Relaxed point defects in K3DySc2O6 (P63/mcm)

Each is one defect in a periodic cell, named by the atoms that it adds and removes. Nearby atoms may have rearranged, and its site needn't be the most stable one. Unless it was free, the lattice is the bulk crystal's, which may come from another functional.

O in place of one Sc atom (Dy6K18O37Sc11, charge -4, atomic moments summing to 0.9 μB), relaxed in r2SCAN:
72
Lattice="8.5508 4.9368 0 0 9.8736 0 0 0 12.286" pbc="T T T"
Dy 8.537 5.205 0.142
O 7.37 7.062 0.53
O 4.798 4.982 1.03
O 7.492 13.135 1.024
O 1.856 6.68 1.133
O 4.693 8.147 1.079
O 2.14 9.873 1.101
O 4.807 11.587 1.082
O 2.217 3.216 1.207
O 7.615 10.191 1.217
O 8.178 5.819 2.167
K 6.955 8.02 2.811
K 0.929 4.878 2.913
K 0.853 8.397 2.933
K 3.927 3.336 3.001
K 3.789 6.61 2.962
K 3.974 9.823 2.956
K 6.663 11.571 3.026
K 1.547 1.701 3.116
K 6.409 4.713 3.102
O 1.849 6.678 5.009
O 4.714 8.172 5.02
O 7.688 9.902 5.036
O 4.699 11.636 5.048
O 1.861 3.274 5.11
O 4.802 4.966 5.105
O 7.536 6.709 5.137
O 2.015 9.89 5.06
O 7.53 13.11 5.074
Dy 8.545 4.979 6.095
Sc 2.84 8.255 6.084
Dy 5.707 9.894 6.106
Sc 8.543 11.55 6.125
Sc 2.858 1.678 6.188
Sc 5.693 3.318 6.196
Dy 2.829 4.975 6.154
Sc 5.702 6.62 6.153
Sc 8.536 8.257 6.156
O 0.995 1.734 7.247
O 0.847 4.988 7.246
O 3.816 6.693 7.212
O 0.985 8.193 7.194
O 6.665 8.21 7.249
O 3.728 9.911 7.205
O 6.681 11.609 7.244
O 3.832 3.247 7.277
O 6.579 4.957 7.256
K 4.565 8.275 9.142
K 4.723 4.985 9.227
K 1.87 6.701 9.207
K 1.927 9.838 9.237
K 1.818 3.34 9.341
K 7.592 9.847 9.291
K 4.745 11.504 9.273
K 7.639 13.211 9.289
K 7.685 6.651 9.38
O 6.282 8.164 10.831
O 1.248 1.523 11.038
O 0.928 5.251 11.002
O 3.848 3.266 11.079
O 6.544 4.931 11.084
O 3.711 6.656 11.066
O 3.792 9.864 11.137
O 6.675 11.593 11.085
O 0.991 8.276 11.187
Sc 5.562 6.594 12.088
Sc 5.717 3.307 12.24
Dy 2.699 4.899 12.236
Sc 2.823 8.296 12.227
Sc 2.887 11.534 12.244
Dy 5.862 9.767 12.255
Sc 8.539 11.571 12.26

K in place of one O atom (Dy6K19O35Sc12, charge +1), relaxed in r2SCAN:
72
Lattice="8.5508 4.9368 0 0 9.8736 0 0 0 12.286" pbc="T T T"
O 1.887 6.647 1.021
O 4.691 8.085 1.019
O 1.878 3.212 1.116
O 4.854 4.92 1.087
O 7.576 6.609 1.098
O 7.687 9.807 1.14
O 4.721 11.556 1.095
O 7.582 13.04 1.084
K 1.763 1.239 2.935
K 6.709 4.838 3.043
K 0.964 5.506 3.024
K 6.116 7.797 3.032
K 0.074 3.13 3.134
K 3.887 3.324 3.052
K 3.679 6.471 3.051
K 0.922 8.293 3.105
K 4.088 9.746 3.108
K 6.636 11.488 3.056
O 1.892 3.179 4.998
O 4.854 4.912 5.013
O 7.568 6.6 5.016
O 7.701 9.81 4.987
O 4.721 11.542 5.012
O 7.585 13.041 5.021
O 1.886 6.647 5.074
O 4.692 8.089 5.081
O 2.04 9.798 5.063
Dy 2.868 4.891 6.134
Dy 0.025 9.838 6.128
Dy 5.73 9.824 6.139
Sc 2.888 11.479 6.149
Sc 5.724 13.123 6.121
Sc 0.02 3.247 6.187
Sc 5.711 6.518 6.161
Sc 0.011 6.553 6.158
Sc 2.872 8.182 6.184
O 1.01 1.681 7.236
O 3.866 3.179 7.226
O 0.877 4.884 7.235
O 6.595 4.885 7.228
O 6.726 8.115 7.244
O 6.708 11.543 7.226
O 3.864 6.587 7.269
O 0.986 8.116 7.259
O 3.756 9.848 7.26
K 1.92 3.256 9.189
K 4.782 4.883 9.181
K 1.905 6.532 9.194
K 7.619 6.538 9.196
K 4.779 8.194 9.196
K 1.917 9.833 9.194
K 7.615 9.836 9.21
K 4.787 11.487 9.182
K 7.603 13.115 9.187
O 3.875 3.199 11.143
O 3.865 6.586 11.109
O 0.984 8.132 11.145
O 1.019 1.679 11.172
O 0.873 4.891 11.167
O 6.586 4.879 11.154
O 6.716 8.117 11.162
O 3.723 9.858 11.166
O 6.702 11.543 11.167
Dy 2.868 4.903 12.25
Sc 5.71 6.531 12.227
Sc 0.009 6.564 12.236
Sc 2.885 8.154 12.2
Sc 2.917 11.525 12.172
Dy 8.536 14.781 12.222
Sc 0.02 3.257 12.252
Dy 5.723 9.831 12.271
Sc 5.728 13.126 12.272

K in place of one O atom (Dy6K19O35Sc12, charge +3), loosely relaxed in r2SCAN:
72
Lattice="8.5508 4.9368 0 0 9.8736 0 0 0 12.286" pbc="T T T"
Sc 5.693 3.29 0.035
Sc 5.684 6.586 0.036
Sc 8.531 8.229 0.017
Dy 5.682 9.874 0.027
Sc 8.522 11.515 0.015
Dy 2.822 4.938 0.075
O 1.902 3.121 1.083
O 4.832 4.935 1.099
O 7.592 6.57 1.069
O 1.898 6.758 1.076
O 4.599 8.152 1.067
O 7.654 9.871 1.135
O 4.596 11.6 1.064
O 7.599 13.179 1.075
K 2.119 9.871 1.615
K 3.807 3.3 3.125
K 0.959 4.939 3.118
K 6.639 4.939 3.105
K 3.805 6.576 3.123
K 6.65 8.185 3.107
K 6.649 11.563 3.106
K 0.779 1.886 3.266
K 0.78 7.987 3.267
K 4.182 9.877 3.37
O 1.978 9.871 4.829
O 7.673 9.872 5.031
O 1.865 3.25 5.055
O 4.839 4.935 5.061
O 1.862 6.625 5.062
O 7.54 6.669 5.068
O 4.743 8.14 5.071
O 4.74 11.609 5.076
O 7.543 13.079 5.064
Sc 2.858 1.673 6.144
Sc 2.867 8.201 6.145
Dy 0.011 9.874 6.13
Sc 0 3.306 6.185
Sc 5.712 3.301 6.158
Dy 2.862 4.936 6.164
Sc 5.704 6.573 6.158
Dy 5.736 9.874 6.216
Sc 8.542 11.503 6.186
O 1.002 1.703 7.235
O 1.005 8.169 7.23
O 3.691 9.876 7.217
O 3.831 3.197 7.264
O 0.855 4.938 7.275
O 6.602 4.938 7.255
O 3.829 6.675 7.267
O 6.708 8.168 7.291
O 6.705 11.578 7.297
K 4.747 4.934 9.143
K 1.862 6.556 9.149
K 1.903 9.872 9.143
K 1.862 3.315 9.151
K 7.593 6.607 9.152
K 4.772 8.231 9.154
K 4.769 11.515 9.155
K 7.593 13.14 9.153
K 7.609 9.872 9.257
O 3.867 3.323 11.098
O 6.484 4.94 11.121
O 3.867 6.548 11.092
O 1.014 1.68 11.213
O 6.671 8.146 11.245
O 1.015 8.187 11.21
O 6.665 11.601 11.242
O 0.867 4.938 11.258
O 3.554 9.875 11.346
Sc 2.938 1.891 12.006
Dy 8.333 4.933 12.015
Sc 2.944 7.982 12.001

K in place of one O atom (Dy6K19O35Sc12, charge +2, atomic moments summing to 0.6 μB), loosely relaxed in r2SCAN:
72
Lattice="8.5508 4.9368 0 0 9.8736 0 0 0 12.286" pbc="T T T"
Sc 5.733 13.122 0.011
O 1.898 6.676 1.029
O 4.661 8.096 1.029
O 1.895 3.191 1.107
O 4.856 4.918 1.079
O 7.592 6.591 1.104
O 7.686 9.81 1.133
O 4.681 11.556 1.094
O 7.592 13.064 1.092
K 1.753 1.212 2.887
K 0.964 5.504 3.036
K 6.113 7.803 3.043
K 0.076 3.138 3.133
K 3.891 3.324 3.072
K 6.697 4.839 3.067
K 3.69 6.461 3.076
K 0.917 8.294 3.126
K 6.637 11.485 3.068
K 4.08 9.75 3.157
O 1.898 3.168 4.97
O 4.857 4.909 5.016
O 7.572 6.599 5.005
O 2.045 9.796 5.033
O 7.7 9.806 4.982
O 4.727 11.536 5.008
O 7.594 13.04 5.011
O 1.885 6.653 5.067
O 4.694 8.093 5.079
Dy 2.867 4.885 6.126
Dy 0.027 9.839 6.127
Dy 5.739 9.824 6.147
Sc 2.889 11.481 6.142
Sc 5.73 13.12 6.12
Sc 0.025 3.244 6.175
Sc 5.711 6.516 6.159
Sc 0.01 6.551 6.155
Sc 2.877 8.179 6.185
O 1.015 1.679 7.228
O 3.869 3.177 7.22
O 0.879 4.882 7.227
O 6.599 4.885 7.226
O 6.733 8.11 7.239
O 6.71 11.544 7.23
O 3.864 6.582 7.267
O 0.99 8.116 7.253
O 3.753 9.85 7.254
K 1.914 3.26 9.168
K 4.782 4.882 9.179
K 1.899 6.524 9.17
K 7.621 6.544 9.177
K 4.786 8.196 9.173
K 1.916 9.835 9.179
K 7.617 9.836 9.203
K 4.787 11.484 9.165
K 7.605 13.111 9.171
O 3.869 3.201 11.149
O 3.859 6.598 11.119
O 1.027 1.668 11.194
O 0.873 4.898 11.186
O 6.598 4.89 11.169
O 1 8.136 11.163
O 6.712 8.114 11.186
O 3.68 9.86 11.217
O 6.694 11.552 11.19
Sc 2.928 1.715 12.144
Sc 2.91 8.1 12.143
Sc 0 6.561 12.245
Dy 8.505 14.773 12.195
Sc 0.015 3.261 12.254
Dy 2.856 4.908 12.274
Sc 5.714 6.54 12.253
Dy 5.716 9.834 12.282

K in place of one Dy atom (Dy5K19O36Sc12, charge -1, atomic moments summing to 0.8 μB), loosely relaxed in r2SCAN:
72
Lattice="8.5508 4.9368 0 0 9.8736 0 0 0 12.286" pbc="T T T"
Sc 0.002 3.292 0
Sc 2.852 11.517 0.001
O 1.862 3.223 1.144
O 4.823 4.933 1.14
O 1.862 6.642 1.14
O 4.715 8.165 1.107
O 7.676 9.874 1.103
O 4.715 11.586 1.101
O 7.442 6.842 1.169
O 2.203 9.865 1.172
O 7.455 12.908 1.167
K 0.934 1.618 3.011
K 3.811 3.272 3.046
K 0.93 4.936 3.046
K 6.677 4.936 3.011
K 3.81 6.599 3.048
K 0.938 8.249 3.01
K 6.627 8.271 3.093
K 3.851 9.876 3.092
K 6.627 11.477 3.092
O 1.854 3.208 5.018
O 4.843 4.932 5.022
O 1.851 6.661 5.022
O 7.556 6.652 5.038
O 1.984 9.869 5.037
O 7.56 13.092 5.033
O 4.714 8.165 5.053
O 7.674 9.87 5.054
O 4.712 11.58 5.056
Sc 2.844 1.643 6.14
Sc 0.003 3.286 6.14
Dy 2.849 4.934 6.102
Sc 5.697 6.58 6.141
Sc 2.852 8.224 6.141
Dy -0.001 9.871 6.141
Sc 8.545 11.52 6.141
Sc 5.707 13.161 6.14
Dy 5.702 9.872 6.18
O 0.99 1.715 7.247
O 3.838 3.225 7.224
O 0.876 4.935 7.226
O 6.566 4.936 7.245
O 3.835 6.641 7.23
O 0.993 8.152 7.244
O 6.698 8.144 7.259
O 3.707 9.872 7.259
O 6.696 11.597 7.265
K 1.924 3.329 9.189
K 4.699 4.93 9.189
K 1.922 6.534 9.188
K 4.74 8.207 9.234
K 7.62 9.87 9.235
K 4.739 11.534 9.236
K 7.613 6.557 9.271
K 1.873 9.87 9.27
K 7.615 13.189 9.27
O 1.096 1.897 11.114
O 6.346 4.942 11.11
O 1.108 7.964 11.111
O 6.687 8.164 11.142
O 3.728 9.873 11.141
O 6.687 11.583 11.137
O 3.836 3.221 11.18
O 0.874 4.931 11.179
O 3.834 6.642 11.175
Dy 2.849 4.931 12.285
Sc 0 6.578 12.281
Sc 5.698 6.581 12.282
Sc 2.853 8.226 12.284
K -0.001 9.871 12.283
Dy 5.702 9.875 12.283
Sc 5.698 13.16 12.28

K in place of one Sc atom (Dy6K19O36Sc11, charge -2), loosely relaxed in r2SCAN:
72
Lattice="8.5508 4.9368 0 0 9.8736 0 0 0 12.286" pbc="T T T"
K 0.004 3.292 0
Dy 8.548 4.984 0.002
Sc 2.858 8.22 0.004
Dy 5.743 9.85 0.001
Sc 2.869 11.506 0.004
O 4.796 4.895 1.089
O 4.759 11.58 1.092
O 7.547 13.142 1.094
O 7.352 6.412 1.245
O 1.869 6.653 1.154
O 4.706 8.165 1.156
O 1.978 9.859 1.153
O 7.576 10.174 1.249
O 2.172 3.167 1.251
K 0.929 1.661 3.014
K 0.947 4.916 3.019
K 3.82 6.557 3.032
K 0.921 8.222 3.034
K 6.673 8.237 3.014
K 3.813 9.901 3.031
K 3.889 3.28 3.078
K 6.593 4.868 3.076
K 6.615 11.606 3.078
O 1.859 3.218 5.04
O 1.856 6.646 5.025
O 7.555 6.656 5.046
O 4.719 8.16 5.017
O 1.979 9.878 5.022
O 7.686 9.873 5.042
O 4.834 4.931 5.073
O 4.711 11.593 5.073
O 7.556 13.097 5.072
Dy 0.002 0.007 6.143
Sc 2.845 1.65 6.142
Sc 0.004 3.292 6.143
Dy 2.845 4.932 6.141
Sc 5.697 6.587 6.143
Sc 2.857 8.226 6.105
Dy 5.708 9.87 6.142
Sc 8.546 11.515 6.142
Sc 5.702 13.162 6.181
O 0.993 1.719 7.245
O 0.867 4.94 7.242
O 3.836 6.655 7.216
O 0.998 8.156 7.209
O 6.694 8.154 7.24
O 3.718 9.871 7.211
O 3.834 3.221 7.262
O 6.574 4.945 7.261
O 6.693 11.581 7.266
K 1.934 6.668 9.209
K 4.663 8.218 9.205
K 1.958 9.801 9.206
K 1.879 3.299 9.272
K 4.739 4.96 9.251
K 7.62 6.596 9.268
K 7.606 9.847 9.268
K 4.73 11.494 9.251
K 7.632 13.157 9.251
O 1.196 1.469 11.038
O 0.976 5.237 11.035
O 6.38 8.099 11.039
O 3.851 3.227 11.132
O 6.574 4.925 11.129
O 6.678 11.587 11.126
O 3.791 6.639 11.188
O 1.008 8.208 11.197
O 3.752 9.837 11.196
Dy 2.807 4.91 12.283
Sc 5.674 6.567 12.284
Sc 8.548 11.544 12.283
Sc 5.704 13.161 12.281

K in place of one Sc atom (Dy6K19O36Sc11, charge -1, atomic moments summing to 0.8 μB), loosely relaxed in r2SCAN:
72
Lattice="8.5508 4.9368 0 0 9.8736 0 0 0 12.286" pbc="T T T"
Dy 2.833 4.921 0.005
Sc 2.855 8.221 0.01
K 8.549 8.23 0
Dy 5.722 9.861 -0.001
Sc 2.889 11.495 0.002
Sc 8.545 11.579 0.008
O 4.803 4.905 1.094
O 1.866 6.651 1.141
O 4.705 8.162 1.139
O 1.981 9.857 1.139
O 4.755 11.583 1.094
O 7.552 13.144 1.102
O 2.162 3.16 1.236
O 7.359 6.421 1.225
O 7.576 10.169 1.235
K 0.936 1.647 3.04
K 0.948 4.921 3.043
K 3.818 6.566 3.049
K 6.663 8.235 3.038
K 3.81 9.895 3.049
K 3.88 3.286 3.094
K 6.604 4.877 3.092
K 0.931 8.223 3.05
K 6.62 11.597 3.095
O 1.86 3.217 5.036
O 1.856 6.644 5.022
O 7.555 6.655 5.041
O 4.721 8.16 5.016
O 1.978 9.877 5.023
O 7.684 9.873 5.038
O 4.836 4.929 5.066
O 4.713 11.595 5.065
O 7.554 13.095 5.064
Dy 0 0.003 6.143
Sc 2.85 1.648 6.141
Sc 0.004 3.292 6.142
Dy 2.847 4.933 6.14
Sc 5.694 6.584 6.143
Sc 2.857 8.224 6.102
Dy 5.704 9.872 6.143
Sc 8.546 11.518 6.141
Sc 5.703 13.163 6.182
O 0.995 1.717 7.247
O 0.867 4.94 7.246
O 3.835 6.655 7.223
O 1 8.156 7.216
O 6.693 8.154 7.244
O 3.716 9.869 7.218
O 3.834 3.221 7.264
O 6.574 4.945 7.263
O 6.693 11.58 7.267
K 1.891 3.301 9.248
K 4.742 4.953 9.236
K 7.615 6.589 9.241
K 1.928 6.653 9.193
K 4.669 8.219 9.189
K 1.948 9.807 9.191
K 7.603 9.857 9.245
K 4.732 11.5 9.236
K 7.622 13.158 9.234
O 6.386 8.102 11.049
O 1.195 1.482 11.051
O 3.853 3.226 11.149
O 6.575 4.931 11.143
O 0.967 5.228 11.059
O 6.683 11.591 11.144
O 3.794 6.634 11.182
O 1.005 8.198 11.191
O 3.747 9.838 11.192
Dy 0.005 0.022 12.28
Sc 5.646 6.557 12.274
Sc 5.706 13.164 12.274

Dy in place of one O atom (Dy7K18O35Sc12, charge +1, atomic moments summing to 1.7 μB), loosely relaxed in r2SCAN:
72
Lattice="8.5508 4.9368 0 0 9.8736 0 0 0 12.286" pbc="T T T"
Dy 2.846 4.895 0
Dy 8.515 4.937 0.03
Sc 5.692 6.558 0.01
Sc 8.536 11.503 0.009
O 1.826 3.21 1.148
O 4.822 4.909 1.11
O 1.869 6.619 1.093
O 7.511 6.679 1.102
O 4.722 8.111 1.108
O 7.644 9.85 1.109
O 4.626 11.591 1.099
O 7.528 13.067 1.093
Dy 2.661 11.27 1.908
K 6.686 4.922 3.07
K 0.94 4.968 3.086
K 3.777 6.547 3.076
K 0.895 8.142 3.111
K 6.585 8.227 3.065
K 6.635 11.509 3.081
K 0.476 1.907 3.348
K 3.984 3.511 3.252
K 4.057 9.522 3.367
O 1.852 3.237 5.037
O 1.865 6.626 5.048
O 7.659 9.834 5.032
O 1.965 9.872 4.957
O 4.733 11.556 5.027
O 7.543 13.071 5.041
O 4.847 4.946 5.104
O 7.474 6.639 5.138
O 4.726 8.068 5.139
Sc 2.846 11.503 6.082
Sc 8.54 11.496 6.14
Dy 8.539 14.78 6.144
Dy 2.838 4.921 6.172
Sc 5.692 6.544 6.208
Sc 2.837 8.181 6.18
Sc 8.523 8.228 6.211
Dy 5.709 9.85 6.194
Sc 5.707 13.146 6.172
O 0.991 1.696 7.215
O 3.838 3.188 7.227
O 0.973 8.129 7.234
O 3.692 9.853 7.212
O 0.843 4.929 7.257
O 6.589 4.882 7.291
O 3.793 6.631 7.299
O 6.697 8.169 7.312
O 6.705 11.568 7.253
K 1.866 3.338 9.104
K 1.842 9.781 9.082
K 4.818 11.505 9.1
K 4.762 4.932 9.212
K 1.875 6.569 9.236
K 7.571 6.553 9.213
K 4.764 8.171 9.203
K 7.592 9.864 9.244
K 7.602 13.141 9.236
O 0.902 1.691 11.047
O 3.758 9.765 10.995
O 3.882 3.28 11.058
O 0.854 4.908 11.198
O 6.579 4.912 11.204
O 3.837 6.6 11.178
O 0.994 8.174 11.236
O 6.673 8.159 11.186
O 6.673 11.568 11.196
Sc 2.843 11.46 11.57
Sc 5.708 3.296 12.265
Sc 2.872 8.12 12.25
Sc 8.487 8.228 12.268
Dy 5.663 9.844 12.277

Dy in place of one O atom (Dy7K18O35Sc12, charge +3), loosely relaxed in r2SCAN:
72
Lattice="8.5508 4.9368 0 0 9.8736 0 0 0 12.286" pbc="T T T"
Sc 0.09 3.299 -0.001
Dy 2.909 4.936 0.001
Dy 5.772 9.875 0.039
O 1.923 3.201 1.098
O 4.884 4.937 1.095
O 7.809 6.45 1.14
O 1.926 6.675 1.096
O 4.767 8.133 1.095
O 4.77 11.61 1.099
O 7.819 13.3 1.141
O 7.768 9.874 1.154
Dy 0.447 9.881 2.151
K 1.139 4.942 3.026
K 3.792 3.243 3.098
K 3.796 6.626 3.101
K 6.565 8.249 3.081
K 3.805 9.873 3.119
K 6.571 11.499 3.082
K 6.331 4.93 3.222
K 0.742 2.363 3.346
K 0.754 7.527 3.343
O 1.372 9.881 4.13
O 7.734 9.871 5.009
O 4.792 4.935 5.149
O 7.484 6.708 5.051
O 4.687 8.138 5.056
O 4.688 11.607 5.055
O 7.489 13.036 5.052
O 1.943 3.296 5.171
O 1.939 6.579 5.173
Dy 0.011 9.874 5.983
Dy 5.699 9.872 6.115
Sc 2.934 1.792 6.239
Sc 5.738 6.581 6.173
Sc 2.935 8.081 6.241
Sc 8.54 8.263 6.227
Sc 8.536 11.483 6.224
Sc 5.739 13.164 6.175
Dy 2.877 4.937 6.261
O 3.646 9.874 7.1
O 1.012 1.671 7.172
O 6.631 4.936 7.213
O 1.013 8.204 7.169
O 0.83 4.936 7.325
O 6.691 8.2 7.269
O 6.69 11.545 7.268
O 3.871 3.177 7.351
O 3.873 6.697 7.351
K 7.608 6.634 9.09
K 2.003 9.873 9.071
K 7.608 13.109 9.09
K 1.925 3.318 9.219
K 4.781 4.936 9.197
K 1.925 6.553 9.218
K 4.812 8.262 9.251
K 7.613 9.873 9.275
K 4.812 11.487 9.252
O 1.088 1.771 11.083
O 6.519 4.929 11.092
O 1.085 8.102 11.079
O 3.92 3.233 11.184
O 0.914 4.936 11.22
O 3.919 6.642 11.18
O 3.741 9.875 11.249
O 6.779 8.108 11.265
O 6.778 11.636 11.266
Dy 0.02 9.874 11.637
Sc 2.95 1.709 12.226
Sc 2.95 8.165 12.226
Sc 5.725 3.308 12.282
Sc 0.089 6.576 12.284
Sc 5.723 6.568 12.281

Dy in place of one O atom (Dy7K18O35Sc12, charge +5), loosely relaxed in r2SCAN:
72
Lattice="8.5508 4.9368 0 0 9.8736 0 0 0 12.286" pbc="T T T"
Sc 5.755 3.356 0.071
Dy 2.914 5.022 0.091
Dy 5.76 9.898 0.069
Sc 8.519 11.532 0.05
O 1.99 3.268 1.074
O 4.894 5.029 1.139
O 8.342 6.057 1.074
O 4.716 8.171 1.063
O 4.696 11.615 1.061
O 1.858 7.041 1.207
O 7.776 9.883 1.155
O 7.535 13.032 1.293
Dy 0.759 9.113 1.761
K 1.193 4.709 3.128
K 6.63 8.222 3.121
K 6.318 11.397 3.131
K 0.876 2.011 3.224
K 3.891 3.323 3.156
K 6.609 4.972 3.195
K 3.775 6.644 3.163
K 3.701 9.833 3.246
K 0.353 7.124 3.507
O 1.168 9.505 3.791
O 7.54 6.714 5.037
O 7.736 9.901 5.019
O 1.939 3.243 5.142
O 4.828 4.945 5.114
O 4.699 8.155 5.057
O 4.635 11.591 5.09
O 7.418 13.005 5.143
O 1.951 6.593 5.189
Dy 0 9.823 5.929
Sc 5.756 6.583 6.132
Dy 5.703 9.88 6.142
Sc 0.009 3.306 6.165
Sc 5.721 3.311 6.196
Dy 2.88 4.945 6.225
Sc 2.948 1.811 6.305
Sc 2.936 8.059 6.254
Sc 8.523 11.472 6.317
O 1.009 1.643 7.144
O 3.642 9.864 7.129
O 6.661 4.952 7.2
O 1.006 8.219 7.198
O 6.699 8.199 7.243
O 0.847 4.941 7.331
O 6.685 11.527 7.346
O 3.872 3.212 7.373
O 3.873 6.683 7.355
K 7.623 6.674 8.942
K 1.98 9.928 9.035
K 7.578 13.156 9.104
K 1.966 3.47 9.161
K 4.77 4.972 9.151
K 1.858 6.67 9.229
K 4.839 8.3 9.158
K 7.622 9.842 9.265
K 4.805 11.535 9.25
O 1.194 1.992 11.009
O 6.401 4.973 11.112
O 3.891 6.68 11.13
O 3.915 3.393 11.211
O 0.946 5.075 11.286
O 3.692 9.934 11.3
O 6.759 11.646 11.273
Dy 8.447 5.316 11.416
O 6.867 8.011 11.381
O 1.038 8.455 11.46
Sc 3.012 1.911 12.122
Sc 3.046 8.167 12.101
Sc 5.637 6.573 12.243
Sc 0.18 3.419 12.273

Dy in place of one O atom (Dy7K18O35Sc12, charge -1, atomic moments summing to 1.6 μB), loosely relaxed in r2SCAN:
72
Lattice="8.5508 4.9368 0 0 9.8736 0 0 0 12.286" pbc="T T T"
Dy 8.499 4.945 0.076
O 1.752 3.286 1.038
O 4.77 4.943 1.108
O 1.742 6.557 1.055
O 7.441 6.694 1.065
O 4.493 8.297 1.147
O 7.566 9.876 1.127
O 4.469 11.445 1.147
O 7.44 13.063 1.06
Dy 2.709 9.922 2.074
K 0.932 4.934 3.044
K 3.767 6.6 3.046
K 0.848 1.903 3.131
K 3.786 3.292 3.054
K 6.663 4.945 3.051
K 0.848 7.982 3.123
K 6.762 8.068 3.053
K 6.752 11.683 3.052
K 4.842 9.864 3.504
O 2.02 9.848 4.969
O 7.644 9.873 5.028
O 1.867 3.257 5.058
O 4.87 4.937 5.067
O 1.868 6.613 5.058
O 7.571 6.658 5.07
O 7.57 13.079 5.075
O 4.792 8.09 5.153
O 4.806 11.646 5.157
Sc 2.881 8.222 6.096
Dy 0.041 9.868 6.096
Sc 2.889 11.52 6.065
Sc 0.024 3.284 6.174
Sc 5.727 3.309 6.187
Dy 2.879 4.933 6.153
Sc 0.028 6.583 6.174
Sc 5.731 6.561 6.184
Dy 5.764 9.874 6.308
O 1.016 1.714 7.212
O 1.012 8.155 7.229
O 3.716 9.868 7.22
O 3.847 3.235 7.268
O 0.864 4.934 7.258
O 6.631 4.934 7.278
O 3.848 6.635 7.269
O 6.741 8.157 7.316
O 6.746 11.587 7.319
K 1.87 3.3 9.168
K 4.749 4.939 9.196
K 1.872 6.574 9.185
K 7.567 6.559 9.24
K 4.722 8.205 9.209
K 1.842 9.873 9.151
K 4.727 11.542 9.199
K 7.582 13.184 9.246
K 7.567 9.873 9.262
O 3.696 9.879 10.999
O 0.869 1.735 11.112
O 3.842 3.283 11.094
O 0.789 4.936 11.134
O 3.839 6.59 11.101
O 0.88 8.144 11.147
O 6.49 4.926 11.184
O 6.594 8.16 11.159
O 6.597 11.594 11.163
Sc 2.734 1.72 12.05
Sc 2.751 8.163 12.1
Sc 5.638 3.321 12.235
Sc 5.636 6.565 12.249
Dy 2.783 4.938 12.254
Sc 8.46 8.244 12.263
Dy 5.571 9.874 12.253
Sc 8.468 11.503 12.267

Dy in place of one O atom (Dy7K18O35Sc12, charge -3), loosely relaxed in r2SCAN:
72
Lattice="8.5508 4.9368 0 0 9.8736 0 0 0 12.286" pbc="T T T"
Dy 0.014 9.878 0.163
O 1.818 3.347 1.057
O 4.808 4.939 1.056
O 1.814 6.519 1.058
O 7.446 6.76 1.053
O 4.692 8.13 1.073
O 7.629 9.873 1.133
O 4.712 11.618 1.076
O 7.456 12.985 1.06
Dy 2.033 9.89 2.25
K 3.766 3.285 3.02
K 0.989 4.935 3.026
K 6.621 4.924 3.011
K 3.754 6.585 3.023
K 6.602 8.156 3.027
K 6.601 11.592 3.031
K 0.635 2.151 3.14
K 0.649 7.723 3.137
K 4.443 9.865 3.33
O 7.677 9.87 5.033
O 1.869 3.273 5.098
O 4.845 4.934 5.079
O 1.869 6.596 5.096
O 7.513 6.709 5.091
O 4.777 8.114 5.118
O 2.072 9.872 5.072
O 4.775 11.627 5.122
O 7.517 13.036 5.092
Dy 0.033 9.873 5.986
Sc 2.872 8.23 6.103
Sc 2.871 11.518 6.1
Sc 0.012 3.294 6.197
Sc 5.72 3.302 6.189
Dy 2.876 4.937 6.183
Sc 0.009 6.578 6.195
Sc 5.719 6.571 6.188
Dy 5.736 9.872 6.238
O 0.99 1.704 7.218
O 6.628 4.937 7.249
O 0.991 8.17 7.214
O 3.856 3.23 7.288
O 0.862 4.938 7.291
O 3.855 6.648 7.286
O 6.722 8.172 7.32
O 3.742 9.874 7.263
O 6.723 11.575 7.315
K 1.897 3.28 9.204
K 4.797 4.941 9.203
K 7.622 6.546 9.249
K 1.896 6.593 9.203
K 4.75 8.224 9.216
K 1.866 9.876 9.221
K 4.753 11.528 9.214
K 7.626 13.198 9.248
K 7.587 9.876 9.255
O 3.772 9.88 11.028
O 0.949 1.76 11.12
O 3.86 3.262 11.054
O 0.838 4.937 11.1
O 6.577 4.927 11.145
O 3.857 6.616 11.052
O 0.953 8.115 11.123
O 6.662 8.185 11.111
O 6.663 11.564 11.106
Sc 2.807 1.682 12.204
Sc 5.699 3.292 12.221
Dy 2.849 4.939 12.194
Sc 5.696 6.581 12.231
Sc 2.796 8.201 12.202
Sc 8.531 8.231 12.245
Dy 5.622 9.873 12.257
Sc 8.526 11.518 12.254
